Relaxed point defects in ZnBeO2 (Pna21)

Each is one defect in a periodic cell, named by the atoms that it adds and removes. Nearby atoms may have rearranged, and its site needn't be the most stable one. Unless it was free, the lattice is the bulk crystal's, which may come from another functional.

One interstitial Zn atom (Be32O64Zn33, charge +1, atomic moments summing to 0.7 μB), loosely relaxed in r2SCAN:
129
Lattice="0 5.9659 -9.5635 0 -5.9659 -9.5635 -10.0908 5.9659 0" pbc="T T T"
O -9.883 6.541 -17.518
O -6.992 5.073 -16.972
Zn -2.985 0.732 -16.753
Zn -5.518 2.25 -16.75
Be -0.391 -0.757 -16.737
Be -7.938 3.723 -16.722
O -0.25 -0.556 -15.102
O -7.838 3.531 -15.091
O -2.755 3.551 -15.097
O -5.233 5.376 -15.032
O -3.078 0.914 -14.779
O -5.599 2.06 -14.779
O -0.556 2.051 -14.787
O -8.13 6.865 -14.667
Zn -2.066 -0.737 -14.366
Be -4.681 0.745 -14.357
Be -7.199 2.242 -14.355
Zn -9.644 3.722 -14.362
Zn -7.076 5.191 -14.361
Be -2.157 2.233 -14.349
Zn -4.549 3.674 -14.322
Be -9.763 6.71 -14.286
O -4.779 0.571 -12.716
O -2.267 2.423 -12.716
O -7.285 2.46 -12.718
O -9.862 6.542 -12.678
O -4.772 6.543 -12.682
O -1.966 -0.929 -12.393
O -9.532 3.911 -12.395
O -4.478 3.903 -12.36
O -1.967 5.048 -12.38
O -6.997 5.066 -12.393
Zn -8.067 0.81 -12.125
Zn -0.467 -3.699 -11.976
Be -5.343 -0.745 -12.002
Zn -2.941 0.734 -12.013
Zn -5.48 2.253 -11.989
Zn -0.469 2.257 -11.951
Be -7.928 3.778 -11.981
Zn -8.035 6.686 -11.962
Be -2.879 -2.238 -11.947
Be -0.368 -0.749 -11.946
Be -2.872 3.733 -11.946
Be -5.397 5.229 -11.945
O -7.947 9.336 -10.406
O -2.799 -2.416 -10.313
Zn -7.258 -0.886 -10.28
O -0.271 -0.574 -10.314
O -5.269 -0.547 -10.319
O -7.848 3.632 -10.339
O -2.757 3.556 -10.311
O -5.298 5.404 -10.309
O -0.232 5.398 -10.336
O -8.13 0.992 -10.077
O -0.572 -3.895 -10.005
O -3.029 0.927 -10.028
O -5.6 2.069 -9.985
O -0.552 2.059 -9.987
O -8.131 6.836 -9.983
O -3.084 6.881 -9.989
O -5.62 8.037 -9.987
Be -7.246 2.397 -9.662
Be -2.183 -3.731 -9.564
Zn -2.07 -0.756 -9.579
Be -9.763 0.762 -9.585
Be -4.535 0.77 -9.631
Be -2.135 2.247 -9.561
Zn -9.668 3.725 -9.581
Zn -4.558 3.751 -9.581
Zn -2.053 5.243 -9.585
Be -9.735 6.699 -9.559
Be -4.688 6.72 -9.557
Be -7.232 8.148 -9.558
Zn -4.602 -2.259 -9.546
Zn -7.089 5.254 -9.547
Zn -9.673 9.682 -9.542
Zn -6.605 0.528 -8.644
O -2.287 -3.552 -7.931
O -4.758 0.588 -7.913
O -7.285 2.369 -7.94
O -2.26 2.415 -7.927
O -9.834 6.53 -7.923
O -4.8 6.546 -7.921
O -7.329 8.384 -7.93
O -4.48 -2.07 -7.576
O -1.963 -0.922 -7.61
O -9.52 3.886 -7.607
O -4.467 3.931 -7.613
O -7.006 5.032 -7.582
O -1.968 5.048 -7.609
O -9.536 9.879 -7.589
Zn -0.496 -3.697 -7.195
Be -2.873 -2.241 -7.161
Be -0.355 -0.749 -7.178
Zn -2.911 0.744 -7.153
Zn -0.442 2.246 -7.188
Be -7.93 3.729 -7.162
Be -2.864 3.736 -7.172
Be -5.396 5.236 -7.164
Zn -8.029 6.699 -7.181
Zn -5.438 2.349 -7.086
Be -5.33 -0.815 -7.042
Zn -8.264 0.723 -6.968
O -0.259 -0.568 -5.552
O -7.816 3.52 -5.538
O -2.775 3.553 -5.54
O -5.298 5.387 -5.526
O -3.066 0.922 -5.201
O -5.59 2.053 -5.184
O -0.559 2.07 -5.224
O -8.121 6.87 -5.193
Zn -2.063 -0.735 -4.783
Be -7.195 2.217 -4.761
Be -2.158 2.242 -4.775
Zn -9.654 3.711 -4.845
Zn -4.569 3.72 -4.775
Zn -7.115 5.211 -4.825
Be -9.755 6.714 -4.801
Be -4.654 0.742 -4.739
O -7.298 2.382 -3.16
O -9.877 6.538 -3.168
O -2.272 2.421 -3.145
O -9.556 3.892 -2.883
O -4.487 3.902 -2.819
O -7.026 5.031 -2.799
Be -8.012 3.61 -2.483
Be -0.368 -0.752 -2.409
Zn -2.962 0.741 -2.4
Zn -5.496 2.244 -2.391

One interstitial Be atom (Be33O64Zn32, charge +2), loosely relaxed in r2SCAN:
129
Lattice="0 5.9659 -9.5635 0 -5.9659 -9.5635 -10.0908 5.9659 0" pbc="T T T"
O -9.824 6.543 -17.496
O -7.001 5.057 -17.176
Zn -2.949 0.758 -16.751
Be -0.356 -0.755 -16.746
Zn -5.506 2.267 -16.74
Be -7.932 3.733 -16.741
O -0.265 -0.571 -15.119
O -7.832 3.559 -15.105
O -2.783 3.555 -15.11
O -5.305 5.404 -15.102
O -3.085 0.912 -14.789
O -5.605 2.072 -14.772
O -0.562 2.066 -14.791
O -8.12 6.898 -14.8
Zn -2.068 -0.737 -14.367
Be -7.217 2.243 -14.355
Be -2.168 2.236 -14.358
Zn -9.648 3.718 -14.37
Zn -4.584 3.719 -14.364
Zn -7.121 5.227 -14.363
Be -9.747 6.714 -14.362
Be -4.681 0.763 -14.338
O -4.782 0.562 -12.716
O -7.325 2.405 -12.713
O -2.259 2.414 -12.729
O -9.847 6.537 -12.731
O -4.777 6.525 -12.686
O -1.967 -0.921 -12.404
O -9.533 3.897 -12.396
O -4.483 3.892 -12.373
O -7.017 5.058 -12.378
O -1.96 5.061 -12.407
Zn -0.466 -3.718 -11.992
Be -2.881 -2.238 -11.963
Be -0.362 -0.748 -11.974
Zn -8.04 0.727 -11.976
Zn -2.964 0.737 -11.992
Zn -5.507 2.229 -12.025
Zn -0.457 2.245 -11.972
Be -7.939 3.723 -11.98
Be -2.843 3.733 -11.991
Be -5.399 5.22 -11.968
Zn -8.046 6.729 -12.024
Be -5.399 -0.746 -11.95
O -2.777 -2.418 -10.332
O -5.295 -0.57 -10.325
O -0.253 -0.569 -10.335
O -7.817 3.555 -10.307
O -2.706 3.562 -10.347
O -5.305 5.385 -10.307
O -0.242 5.411 -10.327
O -7.82 9.536 -10.318
O -0.558 -3.903 -10.013
O -8.114 0.923 -9.985
O -3.072 0.925 -10.019
O -5.6 2.073 -10.009
O -0.554 2.065 -9.997
O -8.155 6.936 -10.03
O -3.086 6.879 -10.002
O -5.605 8.025 -9.998
Zn -4.502 3.691 -9.792
Zn -7.177 5.324 -9.792
Be -7.209 2.198 -9.664
Be -2.167 -3.73 -9.58
Zn -4.582 -2.254 -9.591
Zn -7.099 -0.739 -9.589
Zn -2.073 -0.742 -9.611
Be -4.662 0.729 -9.594
Be -9.733 0.754 -9.574
Be -2.144 2.227 -9.586
Zn -9.666 3.715 -9.605
Zn -2.043 5.256 -9.599
Be -9.75 6.717 -9.582
Be -4.682 6.721 -9.567
Be -7.205 8.229 -9.575
Zn -9.637 9.691 -9.599
Be -6.249 3.723 -8.062
O -4.734 0.492 -7.964
O -2.268 -3.556 -7.945
O -2.292 2.411 -7.943
O -7.186 2.501 -7.913
O -9.839 6.52 -7.943
O -4.774 6.549 -7.918
O -7.305 8.381 -7.935
O -4.74 3.828 -7.698
O -7.009 5.007 -7.678
O -4.485 -2.091 -7.613
O -1.956 -0.938 -7.634
O -9.56 3.874 -7.616
O -1.994 5.042 -7.626
O -9.538 9.864 -7.621
Zn -0.488 -3.742 -7.183
Be -2.881 -2.247 -7.185
Be -5.389 -0.801 -7.181
Be -0.377 -0.755 -7.183
Zn -8.035 0.702 -7.188
Zn -2.911 0.698 -7.201
Zn -0.451 2.245 -7.212
Be -2.799 3.71 -7.173
Zn -8.062 6.755 -7.199
Be -8.097 3.725 -7.07
Be -5.359 5.358 -7.104
Zn -5.347 1.943 -6.986
O -0.263 -0.571 -5.554
O -2.824 3.558 -5.576
O -7.858 3.574 -5.518
O -5.316 5.407 -5.534
O -3.095 0.916 -5.236
O -0.574 2.07 -5.244
O -8.125 6.878 -5.246
O -5.605 2.075 -5.135
Zn -2.072 -0.736 -4.807
Be -2.178 2.236 -4.801
Be -7.234 2.251 -4.758
Zn -9.691 3.725 -4.761
Zn -4.591 3.745 -4.754
Zn -7.134 5.25 -4.758
Be -9.747 6.715 -4.8
Be -4.672 0.718 -4.729
O -2.275 2.418 -3.172
O -9.835 6.539 -3.165
O -7.316 2.429 -3.144
O -9.536 3.902 -2.814
O -4.494 3.899 -2.816
O -7.01 5.058 -2.816
Be -0.357 -0.739 -2.398
Zn -2.957 0.746 -2.409
Zn -5.503 2.247 -2.404
Be -7.93 3.739 -2.384

O in place of one Zn atom (Be32O65Zn31, charge +2), loosely relaxed in r2SCAN:
128
Lattice="0 5.9659 -9.5635 0 -5.9659 -9.5635 -10.0908 5.9659 0" pbc="T T T"
O -9.839 6.545 -17.48
O -7.011 5.057 -17.156
Be -0.36 -0.753 -16.76
Zn -2.979 0.735 -16.762
Zn -5.479 2.245 -16.758
Be -7.925 3.731 -16.752
O -0.237 -0.611 -15.109
O -2.763 3.543 -15.113
O -7.844 3.554 -15.106
O -5.307 5.4 -15.096
O -3.109 0.892 -14.788
O -0.65 1.888 -14.843
O -5.601 2.069 -14.785
O -8.126 6.901 -14.776
Zn -2.073 -0.747 -14.384
Be -2.178 2.207 -14.355
Zn -9.646 3.677 -14.361
Zn -4.583 3.715 -14.37
Zn -7.116 5.207 -14.377
Be -4.689 0.748 -14.348
Be -7.186 2.266 -14.347
Be -9.725 6.693 -14.343
O -4.795 0.57 -12.71
O -7.303 2.41 -12.71
O -2.263 2.41 -12.722
O -9.827 6.527 -12.716
O -4.797 6.55 -12.719
O -1.969 -0.919 -12.409
O -9.544 3.882 -12.398
O -4.484 3.906 -12.401
O -7.021 5.055 -12.403
O -1.946 5.055 -12.402
O -9.514 9.879 -12.15
Zn -0.473 -3.739 -11.978
Be -2.876 -2.242 -11.968
Be -0.374 -0.747 -11.973
Zn -2.975 0.736 -11.981
Zn -5.485 2.253 -11.963
Zn -0.444 2.259 -12.039
Be -7.921 3.727 -11.967
Be -2.876 3.723 -11.963
Be -5.402 5.222 -11.967
Be -5.383 -0.745 -11.941
Zn -8.001 0.754 -11.911
Zn -8.035 6.687 -11.943
O -2.777 -2.417 -10.329
O -5.295 -0.57 -10.312
O -0.273 -0.563 -10.335
O -7.822 3.558 -10.325
O -2.778 3.558 -10.33
O -5.303 5.393 -10.33
O -0.281 5.423 -10.301
O -7.775 9.526 -10.287
O -0.57 -3.92 -10.015
O -8.125 0.925 -9.964
O -3.082 0.918 -10.005
O -5.611 2.069 -9.987
O -0.554 2.064 -10.023
O -8.125 6.889 -9.989
O -3.085 6.875 -10.002
O -5.592 8.027 -9.989
Zn -9.667 3.7 -9.703
Zn -9.63 9.683 -9.653
Be -2.173 -3.738 -9.567
Zn -4.584 -2.25 -9.577
Zn -7.096 -0.723 -9.557
Zn -2.091 -0.733 -9.608
Be -4.685 0.751 -9.563
Be -7.21 2.248 -9.557
Be -2.161 2.237 -9.584
Zn -4.587 3.718 -9.587
Zn -7.106 5.239 -9.604
Zn -2.089 5.225 -9.571
Be -9.739 6.72 -9.587
Be -4.686 6.704 -9.561
Be -9.736 0.756 -9.537
Be -7.189 8.201 -9.547
O -2.267 -3.554 -7.937
O -4.794 0.58 -7.922
O -7.34 2.442 -7.887
O -2.262 2.409 -7.944
O -9.829 6.524 -7.931
O -4.798 6.522 -7.926
O -7.295 8.382 -7.92
O -9.572 3.883 -7.738
O -9.531 9.863 -7.652
O -4.481 -2.059 -7.606
O -1.947 -0.91 -7.601
O -4.495 3.895 -7.61
O -7.039 5.045 -7.614
O -1.969 5.044 -7.603
Be -0.35 -0.796 -7.356
Be -8.016 3.79 -7.37
Zn -0.462 -3.706 -7.161
Be -2.876 -2.244 -7.187
Be -5.401 -0.742 -7.17
Zn -8.032 0.733 -7.197
Zn -2.978 0.743 -7.206
Zn -5.507 2.254 -7.204
Zn -0.452 2.257 -7.232
Be -2.882 3.719 -7.182
Be -5.409 5.209 -7.182
Zn -8.01 6.721 -7.206
O -0.082 -0.719 -5.545
O -2.773 3.523 -5.544
O -8.216 3.863 -5.514
O -5.338 5.375 -5.535
O -3.062 0.872 -5.222
O -0.548 1.98 -5.245
O -5.665 2.099 -5.218
O -8.111 6.911 -5.225
O -9.516 4.027 -5.003
Zn -2.072 -0.788 -4.783
Be -4.684 0.732 -4.782
Be -2.167 2.203 -4.792
Zn -4.574 3.717 -4.795
Zn -7.071 5.351 -4.715
Be -9.632 6.792 -4.714
Be -7.164 2.05 -4.648
O -2.264 2.397 -3.161
O -7.315 2.411 -3.127
O -9.793 6.525 -3.147
O -4.488 3.899 -2.83
O -7.012 5.055 -2.805
Be -0.364 -0.727 -2.372
Zn -2.987 0.728 -2.404
Zn -5.476 2.256 -2.381
Be -7.897 3.736 -2.349

O in place of one Zn atom (Be32O65Zn31, charge -2), loosely relaxed in r2SCAN:
128
Lattice="0 5.9659 -9.5635 0 -5.9659 -9.5635 -10.0908 5.9659 0" pbc="T T T"
O -9.863 6.619 -17.441
O -7.001 5.08 -17.155
Be -0.333 -0.731 -16.765
Be -7.917 3.739 -16.77
Zn -2.917 0.762 -16.742
Zn -5.474 2.243 -16.743
O -0.23 -0.662 -15.121
O -2.885 3.458 -15.129
O -7.799 3.554 -15.115
O -5.282 5.373 -15.092
O -3.158 0.831 -14.774
O -5.609 2.051 -14.774
O -8.137 6.861 -14.78
O -0.715 1.823 -14.707
Zn -2.053 -0.76 -14.399
Be -7.19 2.231 -14.351
Be -2.225 2.156 -14.355
Zn -9.593 3.702 -14.351
Zn -7.107 5.243 -14.378
Be -9.769 6.66 -14.359
Be -4.737 0.696 -14.344
Zn -4.623 3.694 -14.329
O -4.797 0.556 -12.697
O -7.306 2.406 -12.708
O -2.336 2.404 -12.708
O -9.813 6.481 -12.714
O -4.765 6.513 -12.688
O -1.963 -0.936 -12.408
O -9.521 3.875 -12.384
O -4.505 3.89 -12.365
O -7.002 5.051 -12.397
Zn -0.411 2.323 -12.311
O -1.983 5.032 -12.323
O -9.502 9.88 -12.094
Zn -0.451 -3.739 -11.97
Be -2.879 -2.249 -11.962
Be -5.417 -0.75 -11.953
Be -0.353 -0.759 -11.962
Zn -8.041 0.718 -11.973
Zn -2.969 0.714 -11.974
Zn -5.497 2.225 -11.967
Be -7.911 3.726 -11.961
Zn -8.022 6.718 -12.002
Be -2.894 3.712 -11.917
Be -5.399 5.211 -11.939
O -2.777 -2.417 -10.32
O -5.3 -0.567 -10.309
O -0.254 -0.578 -10.34
O -2.807 3.543 -10.288
O -7.795 3.559 -10.338
O -5.289 5.386 -10.303
O -0.288 5.476 -10.269
O -7.718 9.528 -10.274
O -0.581 2.06 -10.095
O -0.554 -3.868 -10.015
O -8.133 0.929 -10.001
O -3.078 0.9 -10.001
O -5.594 2.051 -10.002
O -8.109 6.902 -10.039
O -3.066 6.89 -9.971
O -5.571 8.009 -9.996
Zn -9.632 9.672 -9.773
Be -9.742 6.76 -9.651
Zn -4.594 -2.252 -9.597
Zn -7.117 -0.709 -9.558
Zn -2.061 -0.741 -9.592
Be -4.672 0.741 -9.551
Be -7.2 2.236 -9.576
Be -2.139 2.222 -9.595
Zn -9.617 3.711 -9.607
Zn -2.072 5.217 -9.565
Zn -7.121 5.251 -9.594
Be -7.179 8.203 -9.556
Be -2.133 -3.719 -9.532
Be -9.76 0.791 -9.508
Zn -4.607 3.703 -9.547
Be -4.664 6.705 -9.544
O -7.285 2.41 -7.969
O -9.818 6.604 -8.028
O -2.205 -3.541 -7.907
O -4.762 0.578 -7.908
O -2.256 2.396 -7.93
O -4.752 6.534 -7.906
O -7.282 8.368 -7.919
O -9.476 3.962 -7.693
O -9.501 9.891 -7.7
O -4.491 -2.063 -7.635
O -1.952 -0.925 -7.625
O -4.494 3.891 -7.585
O -1.964 5.032 -7.591
O -6.994 5.084 -7.646
Be -0.313 -0.701 -7.307
Be -2.882 -2.258 -7.18
Be -5.391 -0.743 -7.171
Zn -2.941 0.718 -7.155
Zn -8.054 0.78 -7.189
Zn -0.423 2.299 -7.238
Be -7.893 3.737 -7.171
Be -2.882 3.709 -7.166
Be -5.411 5.226 -7.151
Zn -8.036 6.694 -7.183
Zn -5.522 2.242 -7.138
Zn -0.392 -3.483 -6.897
O -0.149 -0.317 -5.774
O -7.674 3.497 -5.639
O -2.803 3.507 -5.53
O -5.376 5.376 -5.517
O -0.308 -1.676 -5.157
O -3.009 0.823 -5.179
O -5.551 2.007 -5.185
O -0.536 2.105 -5.235
O -8.094 6.908 -5.205
Be -4.643 0.71 -4.765
Be -2.148 2.203 -4.781
Be -7.253 2.257 -4.801
Zn -4.633 3.718 -4.806
Zn -7.274 5.13 -4.796
Be -9.689 6.777 -4.787
Zn -2.043 -0.915 -4.739
O -9.847 6.525 -3.18
O -7.305 2.423 -3.15
O -2.261 2.395 -3.143
O -4.49 3.89 -2.818
O -7.013 5.056 -2.818
Be -0.344 -0.774 -2.376
Zn -2.959 0.722 -2.379
Zn -5.504 2.231 -2.42
Be -7.932 3.733 -2.365

O in place of one Zn atom (Be32O65Zn31, charge -4), loosely relaxed in r2SCAN:
128
Lattice="0 5.9659 -9.5635 0 -5.9659 -9.5635 -10.0908 5.9659 0" pbc="T T T"
O -9.827 6.602 -17.44
O -6.985 5.065 -17.144
Be -0.321 -0.77 -16.775
Be -7.91 3.708 -16.77
Zn -2.912 0.749 -16.726
Zn -5.458 2.205 -16.718
O -2.763 3.494 -15.151
O -0.218 -0.72 -15.143
O -7.789 3.539 -15.116
O -5.261 5.36 -15.095
O -0.832 1.63 -14.881
O -3.222 0.856 -14.778
O -5.621 2.082 -14.754
O -8.14 6.848 -14.787
Zn -2.071 -0.732 -14.422
Be -4.798 0.678 -14.358
Be -2.256 2.107 -14.407
Zn -4.518 3.712 -14.36
Zn -7.077 5.231 -14.389
Be -9.788 6.598 -14.425
Be -7.221 2.193 -14.347
Zn -9.543 3.731 -14.303
O -2.269 2.409 -12.762
Zn -0.214 2.564 -12.833
O -9.829 6.536 -12.772
O -4.806 0.556 -12.695
O -7.324 2.416 -12.705
O -4.776 6.505 -12.675
O -1.972 -0.908 -12.415
O -9.513 3.925 -12.355
O -4.478 3.874 -12.386
O -1.927 4.995 -12.351
O -6.997 5.052 -12.402
Zn -0.474 -3.684 -11.962
Be -2.916 -2.222 -11.97
Be -5.462 -0.745 -11.983
Be -0.364 -0.697 -11.978
Zn -8.062 0.724 -12.012
Zn -2.944 0.767 -11.996
Zn -5.5 2.228 -11.996
Be -5.38 5.2 -11.95
Zn -8.049 6.729 -12.027
Be -7.916 3.741 -11.949
Be -2.837 3.693 -11.942
O -9.464 9.93 -11.762
O -0.244 -0.542 -10.36
O -2.802 -2.395 -10.33
O -5.305 -0.56 -10.314
O -2.797 3.536 -10.298
O -7.807 3.574 -10.33
O -5.271 5.374 -10.323
O -0.352 5.554 -10.206
O -7.622 9.528 -10.19
O -8.092 6.923 -10.074
O -0.538 -3.802 -9.993
O -8.145 0.941 -10.021
O -3.092 0.924 -10.023
O -5.598 2.05 -10.024
O -3.055 6.895 -10.042
O -5.551 7.99 -10.001
O -0.594 2.056 -9.949
Zn -9.648 9.654 -9.759
Be -2.147 -3.71 -9.566
Zn -4.619 -2.248 -9.596
Zn -2.067 -0.702 -9.642
Be -4.662 0.741 -9.552
Be -7.201 2.238 -9.602
Be -2.122 2.22 -9.556
Zn -4.599 3.69 -9.562
Zn -9.615 3.788 -9.55
Zn -2.119 5.218 -9.551
Zn -7.107 5.284 -9.633
Be -4.634 6.702 -9.579
Be -9.734 6.793 -9.638
Zn -7.113 -0.671 -9.547
Be -9.769 0.825 -9.499
Be -7.148 8.184 -9.524
O -7.275 2.391 -8.005
O -9.732 6.568 -8.045
O -2.217 -3.563 -7.94
O -4.739 0.567 -7.906
O -2.286 2.376 -7.879
O -4.724 6.529 -7.945
O -7.26 8.325 -7.887
O -1.962 -0.957 -7.718
O -6.98 5.077 -7.714
O -9.488 9.861 -7.7
O -4.483 -2.092 -7.625
O -4.506 3.875 -7.612
O -9.477 3.966 -7.606
O -1.963 5.023 -7.588
Be -2.852 -2.254 -7.217
Be -5.365 -0.752 -7.171
Be -0.346 -0.637 -7.247
Zn -8.019 0.771 -7.188
Zn -0.43 2.227 -7.215
Be -7.824 3.737 -7.193
Zn -5.508 2.227 -7.119
Be -2.908 3.698 -7.141
Be -5.417 5.229 -7.149
Zn -8.007 6.642 -7.113
Zn -0.372 -3.554 -6.959
Zn -2.876 0.662 -7.031
O -0.508 -0.025 -5.846
O -7.44 3.482 -5.72
O -5.361 5.427 -5.587
O -2.898 3.58 -5.509
O -5.565 1.964 -5.16
O -0.608 2.287 -5.175
O -8.211 6.881 -5.175
O -3.081 0.946 -5.137
Be -9.876 6.879 -4.855
Be -4.614 0.716 -4.756
Be -7.205 2.244 -4.821
Be -2.232 2.278 -4.772
Zn -4.799 3.78 -4.833
Zn -1.448 -1.227 -4.744
Zn -8.222 4.839 -4.65
O -9.849 3.828 -4.648
O -9.899 6.557 -3.158
O -7.327 2.444 -3.146
O -2.288 2.436 -3.115
O -4.531 3.898 -2.826
O -7.072 5.052 -2.817
Zn -2.917 0.682 -2.507
Zn -5.505 2.225 -2.427
Be -0.347 -0.73 -2.257
Be -7.888 3.744 -2.232

O in place of one Zn atom (Be32O65Zn31, charge +1, atomic moments summing to 0.9 μB), loosely relaxed in r2SCAN:
128
Lattice="0 5.9659 -9.5635 0 -5.9659 -9.5635 -10.0908 5.9659 0" pbc="T T T"
O -9.844 6.543 -17.478
O -7.011 5.06 -17.156
Zn -2.971 0.739 -16.759
Zn -5.479 2.247 -16.756
Be -0.355 -0.759 -16.749
Be -7.927 3.732 -16.747
O -0.237 -0.632 -15.104
O -2.766 3.544 -15.111
O -7.835 3.556 -15.103
O -5.313 5.401 -15.094
O -3.118 0.888 -14.787
O -0.662 1.881 -14.826
O -5.598 2.07 -14.783
O -8.132 6.902 -14.779
Zn -2.066 -0.743 -14.386
Be -2.178 2.204 -14.356
Zn -9.644 3.668 -14.362
Zn -4.583 3.717 -14.369
Zn -7.126 5.212 -14.369
Be -4.693 0.744 -14.345
Be -7.189 2.265 -14.345
Be -9.747 6.685 -14.349
O -4.801 0.57 -12.707
O -7.3 2.409 -12.706
O -2.28 2.407 -12.721
O -9.826 6.519 -12.718
O -4.795 6.552 -12.717
O -1.971 -0.923 -12.41
O -9.541 3.875 -12.393
O -4.485 3.909 -12.399
O -7.017 5.055 -12.397
O -1.946 5.05 -12.408
O -9.517 9.868 -12.158
Zn -0.452 2.254 -12.059
Zn -0.467 -3.745 -11.978
Be -2.877 -2.242 -11.966
Be -0.371 -0.751 -11.976
Zn -2.978 0.731 -11.978
Zn -5.485 2.255 -11.962
Be -7.92 3.726 -11.964
Be -2.877 3.724 -11.962
Be -5.404 5.224 -11.964
Be -5.392 -0.745 -11.938
Zn -8.006 0.756 -11.914
Zn -8.039 6.688 -11.948
O -2.778 -2.416 -10.328
O -5.297 -0.569 -10.308
O -0.269 -0.562 -10.34
O -7.817 3.558 -10.324
O -2.778 3.56 -10.328
O -5.3 5.396 -10.327
O -0.271 5.417 -10.299
O -7.783 9.525 -10.292
O -0.57 -3.918 -10.018
O -8.125 0.926 -9.963
O -3.085 0.917 -10.002
O -5.61 2.072 -9.984
O -0.56 2.061 -10.028
O -8.123 6.891 -9.993
O -3.085 6.877 -10.001
O -5.593 8.03 -9.99
Zn -9.663 3.7 -9.693
Be -2.168 -3.734 -9.568
Zn -4.584 -2.249 -9.577
Zn -7.101 -0.726 -9.558
Zn -2.082 -0.735 -9.605
Be -4.687 0.751 -9.561
Be -2.158 2.238 -9.587
Be -7.212 2.25 -9.554
Zn -4.585 3.721 -9.585
Zn -7.107 5.24 -9.602
Zn -2.079 5.229 -9.57
Be -9.74 6.723 -9.593
Be -4.685 6.707 -9.562
Zn -9.634 9.675 -9.635
Be -9.743 0.753 -9.539
Be -7.193 8.204 -9.55
O -2.266 -3.55 -7.937
O -4.794 0.582 -7.918
O -7.34 2.445 -7.888
O -2.263 2.411 -7.941
O -9.829 6.531 -7.939
O -4.791 6.527 -7.924
O -7.293 8.383 -7.919
O -9.574 3.887 -7.736
O -4.483 -2.057 -7.605
O -1.949 -0.908 -7.603
O -4.494 3.897 -7.607
O -7.032 5.05 -7.62
O -1.969 5.043 -7.601
O -9.528 9.857 -7.642
Be -0.348 -0.789 -7.339
Be -8.02 3.791 -7.331
Be -2.877 -2.242 -7.183
Be -5.403 -0.741 -7.168
Zn -8.036 0.734 -7.197
Zn -2.977 0.743 -7.204
Zn -5.51 2.257 -7.204
Zn -0.451 2.258 -7.227
Be -2.881 3.721 -7.179
Be -5.409 5.214 -7.181
Zn -8.011 6.721 -7.205
Zn -0.458 -3.701 -7.14
O -0.081 -0.672 -5.577
O -8.162 3.859 -5.554
O -2.775 3.52 -5.541
O -5.335 5.376 -5.535
O -3.064 0.87 -5.22
O -0.55 1.973 -5.242
O -5.665 2.098 -5.217
O -8.104 6.919 -5.226
O -9.498 4.039 -5.06
Zn -2.049 -0.794 -4.794
Be -4.686 0.73 -4.781
Be -2.165 2.2 -4.79
Zn -4.575 3.72 -4.794
Be -7.18 2.068 -4.66
Zn -7.078 5.343 -4.716
Be -9.635 6.761 -4.73
O -2.264 2.396 -3.16
O -9.796 6.517 -3.151
O -7.316 2.412 -3.134
O -4.488 3.9 -2.83
O -7.011 5.058 -2.8
Be -0.356 -0.74 -2.371
Zn -2.983 0.725 -2.402
Zn -5.484 2.258 -2.383
Be -7.907 3.736 -2.359
